Relaxed structures: amorphous Hf oxynitride with 43% N

A learned potential made each cell by melting and quenching, and DFT then relaxed it at 0 K.

A cell of the glass, with its volume free (Hf37N26O35), relaxed in r2SCAN+rVV10:
98
Lattice="10.8314 0 0 0 10.8314 0 0 0 10.8314" pbc="T T T"
Hf 9.756 1.173 0.038
O 1.214 8.255 0.08
O 5.067 4.48 0.2
Hf 4.738 9.335 0.204
N 4.156 7.221 0.265
Hf 0.543 4.466 0.684
N 7.559 6.255 0.707
Hf 2.174 1.586 0.751
N 0.516 0.335 1.163
Hf 7.655 8.303 1.291
N 3.26 10.383 1.272
O 6.113 1.504 1.411
O 8.741 1.739 1.587
Hf 4.945 3.191 1.807
Hf 1.41 9.538 1.824
O 1.589 5.762 1.887
O 9.671 4.619 2.035
O 0.982 2.981 2.097
Hf 3.693 6.335 2.092
N 5.964 9.477 2.162
O 8.728 9.861 2.263
O 3.397 1.936 2.507
Hf 7.832 5.431 2.507
Hf 7.349 0.404 2.773
N 6.553 3.85 2.821
O 3.648 4.419 2.848
O 5.5 6.55 2.885
Hf 9.795 2.782 3.01
O 0.034 8.294 2.961
Hf 4.083 0.073 3.089
N 8.005 7.395 3.236
N 2.779 7.604 3.38
Hf 0.991 6.645 3.606
N 2.211 10.352 3.841
Hf 2.103 3.405 3.859
Hf 6.106 8.113 3.935
Hf 9.167 8.881 4.045
O 5.689 1.248 4.088
N 8.514 1.542 4.12
O 8.823 4.074 4.445
N 0.343 2.289 4.462
Hf 6.971 2.956 4.571
N 7.478 9.927 4.673
O 4.737 9.5 4.806
N 1.016 4.922 4.865
O 2.909 1.993 5.124
Hf 2.853 8.71 5.175
Hf 1.326 0.695 5.314
O 10.384 10.175 5.305
O 1.141 7.473 5.558
O 6.297 6.963 5.652
Hf 9.01 0.797 5.909
Hf 10.388 3.767 5.947
O 9.321 7.804 5.884
N 5.856 3.956 6.021
O 3.332 4.474 6.132
Hf 6.117 10.577 6.144
O 3.58 7.212 6.286
N 7.21 1.53 6.575
Hf 4.253 2.637 6.552
O 1.799 9.903 6.574
Hf 1.88 5.784 6.838
Hf 4.951 5.792 6.762
Hf 0.098 8.765 6.831
O 4.355 0.539 6.936
N 10.579 1.795 6.972
O 8.752 4.393 7.101
Hf 7.686 7.336 7.1
N 7.035 9.244 7.406
Hf 7.029 3.366 7.643
N 0.48 4.486 7.731
O 2.841 2.589 8
N 6.388 6.007 8.22
O 1.029 7.465 8.214
O 9.872 9.385 8.375
N 5.312 2.672 8.526
N 3.409 5.718 8.512
Hf 0.867 2.556 8.615
O 9.033 6.784 8.574
Hf 3.764 0.502 8.905
Hf 9.419 4.761 9.023
N 3.512 9.312 9.26
Hf 7.544 9.824 9.28
O 7.707 3.761 9.55
Hf 3.723 3.867 9.493
O 1.779 0.923 9.595
Hf 2.737 7.543 9.57
N 8.156 0.866 9.672
Hf 10.364 7.868 9.771
N 5.665 10.772 9.759
N 10.311 3.016 10.148
Hf 6.391 1.783 10.207
Hf 5.999 6.236 10.242
O 10.571 5.906 10.359
O 6.49 8.314 10.351
N 2.068 3.566 10.547
O 4.097 1.949 10.667
O 8.958 8.951 10.702

A cell of the glass, with its volume free (Hf39N28O36), relaxed in r2SCAN+rVV10:
103
Lattice="10.9084 0 0 0 10.9084 0 0 0 10.9084" pbc="T T T"
Hf 9.609 2.234 0.008
O 10.802 6.246 0.121
O 1.856 8.108 0.291
Hf 9.11 7.422 0.623
Hf 0.558 9.657 0.712
N 10.886 0.766 0.844
O 2.05 4.571 0.894
Hf 6.175 5.926 0.946
O 7.878 2.553 0.953
O 4.639 1.678 1.092
Hf 6.477 1.131 1.203
N 5.802 10.116 1.244
Hf 3.884 3.677 1.265
Hf 3.035 7.198 1.65
O 10.092 3.374 1.753
N 10.066 8.808 1.84
Hf 3.451 0.038 1.88
Hf 0.378 5.068 1.918
N 7.322 7.599 1.925
N 4.34 5.676 1.959
O 9.55 6.057 2.237
N 2.262 1.757 2.359
N 7.001 4.887 2.68
O 3.968 8.636 2.738
N 1.624 10.004 2.742
Hf 8.306 3.199 2.843
N 1.444 6.741 2.867
Hf 6.12 8.866 2.923
Hf 0.531 0.872 3.052
N 4.464 3.234 3.181
N 7.167 1.428 3.267
Hf 8.096 6.457 3.533
Hf 0.219 8.481 3.521
O 4.367 0.107 3.842
Hf 5.127 5.14 3.819
N 1.017 4.19 3.876
O 9.663 1.779 3.981
Hf 2.612 2.84 4.099
O 5.877 7.147 4.218
O 7.477 9.56 4.238
Hf 5.508 1.977 4.47
O 8.98 4.213 4.519
O 9.802 7.429 4.601
O 10.424 10.243 4.595
Hf 8.399 0.272 4.823
Hf 3.249 9.47 4.789
Hf 1.624 5.961 4.867
N 1.172 1.565 5.112
O 1.734 8.115 5.104
N 6.074 3.838 5.225
N 3.487 5.244 5.246
Hf 10.704 3.21 5.288
N 7.77 6.28 5.595
N 3.891 2.285 5.765
O 4.992 9.049 5.82
O 6.73 0.907 6.051
O 10.904 5.451 6.088
Hf 7.759 4.327 6.172
Hf 6.341 7.457 6.33
N 2.577 10.444 6.421
Hf 0.478 10.431 6.48
Hf 9.505 6.939 6.565
Hf 4.571 4.17 6.728
O 9.078 2.82 6.816
O 9.216 0.125 6.858
Hf 2.415 1.826 7.077
O 0.755 3.145 7.109
Hf 5.341 10.657 7.109
O 7.94 8.279 7.296
O 10.552 8.694 7.354
N 5.56 6.067 7.706
N 6.3 3.194 7.946
N 8.679 5.417 7.876
Hf 7.827 1.575 8.168
N 3.29 3.539 8.176
N 4.11 0.817 8.306
Hf 10.225 4.036 8.264
O 6.983 10.484 8.298
O 2.455 8.14 8.444
N 1.143 0.447 8.461
O 4.851 9.1 8.538
O 0.696 5.527 8.585
Hf 8.987 9.623 8.555
Hf 2.821 10.135 8.768
Hf 4.249 7.118 8.992
Hf 7.093 4.808 9.139
Hf 4.899 2.476 9.431
O 8.564 3.223 9.367
O 9.091 0.63 9.499
Hf 2.05 4.308 9.627
Hf 0.967 7.256 9.567
N 0.314 3.113 9.914
O 6.467 1.268 10.015
O 2.809 6.137 9.968
O 10.476 8.757 9.966
O 7.979 8.743 10.173
Hf 6.101 9.328 10.28
Hf 1.469 1.353 10.394
O 3.035 2.657 10.495
N 5.461 4.232 10.646
O 7.856 5.897 10.664
N 5.19 7.548 10.716
N 2.655 10.6 10.827

A cell of the glass, with its volume free (Hf37N26O35), relaxed in r2SCAN+rVV10:
98
Lattice="10.7817 0 0 0 10.7817 0 0 0 10.7817" pbc="T T T"
Hf 7.272 2.815 0.164
N 7.224 5.063 0.158
N 5.165 3.164 0.288
Hf 9.338 5 0.449
N 1.596 2.254 0.563
N 9.319 2.896 0.568
O 6.811 8.404 0.598
N 9.349 9.33 0.587
N 4.006 0.705 0.657
Hf 1.725 4.99 0.671
O 1.546 9.573 0.848
O 1.981 6.992 0.909
N 6.842 0.688 1.016
O 4.828 6.198 1.277
Hf 2.277 0.583 1.691
Hf 6.832 6.654 1.684
Hf 7.854 9.787 1.816
Hf 5.216 1.947 2.084
O 0.114 4.596 2.051
O 8.721 5.958 2.144
N 7.109 2.955 2.343
O 2.654 4.495 2.395
Hf 1.382 8.355 2.633
Hf 8.993 2.057 2.659
O 3.156 1.961 2.929
N 0.253 1.443 2.976
O 7.642 8.21 3.073
Hf 4.095 5.555 3.31
Hf 1.388 3.1 3.363
O 10.54 9.452 3.427
O 8.128 0.335 3.508
N 6.118 5.993 3.539
N 2.36 9.998 3.561
Hf 9.866 5.378 3.721
O 2.956 7.383 3.716
O 5.374 0.842 3.792
N 4.891 3.591 3.827
N 0.274 7.024 3.816
Hf 6.83 4.109 3.984
N 9 3.424 4.252
O 5.424 9.106 4.532
Hf 0.843 0.161 4.572
O 0.681 4.476 4.792
Hf 6.643 7.532 4.842
Hf 4.024 2.108 4.89
Hf 9.652 8.285 4.921
O 8.455 6.405 4.976
Hf 6.769 0.041 5.067
N 1.898 2.046 5.162
O 3.409 5.386 5.229
Hf 3.483 9.028 5.182
Hf 1.558 6.352 5.364
O 7.819 9.079 5.649
O 10.5 9.861 5.955
O 6.971 3.81 6.128
O 5.274 1.136 6.199
Hf 8.952 3.066 6.272
O 2.194 10.387 6.301
N 7.943 1.256 6.456
N 5.63 6.761 6.535
N 10.627 7.123 6.521
N 2.554 7.754 6.487
O 3.865 3.281 6.742
O 4.566 9.592 6.944
Hf 1.738 3.023 6.954
Hf 3.936 5.519 7.233
O 1.74 5.09 7.322
Hf 0.832 8.752 7.312
O 10.559 2.76 7.464
O 8.998 4.822 7.505
Hf 7.086 5.556 7.473
Hf 5.967 2.463 7.567
Hf 3.224 0.022 8.021
Hf 8.417 0.241 8.21
Hf 5.431 8.255 8.208
N 5.596 4.47 8.299
Hf 10.688 5.862 8.291
N 2.062 1.819 8.588
N 9.777 9.228 8.616
O 4.634 1.323 8.793
O 6.991 7.014 8.816
N 6.954 9.699 8.844
N 4.075 6.799 9.041
O 1.147 7.35 9.006
O 1.805 9.716 8.973
N 7.154 1.701 9.128
O 9.901 0.899 9.517
O 4.246 9.468 9.528
O 9.41 6.546 9.783
Hf 8.331 8.287 9.782
Hf 0.202 2.56 9.862
N 0.297 4.602 9.97
Hf 2.721 8.007 10.01
Hf 5.788 0.156 10.124
O 3.126 4.447 10.148
Hf 3.395 2.371 10.207
Hf 10.779 10.036 10.175
Hf 5.157 5.118 10.312
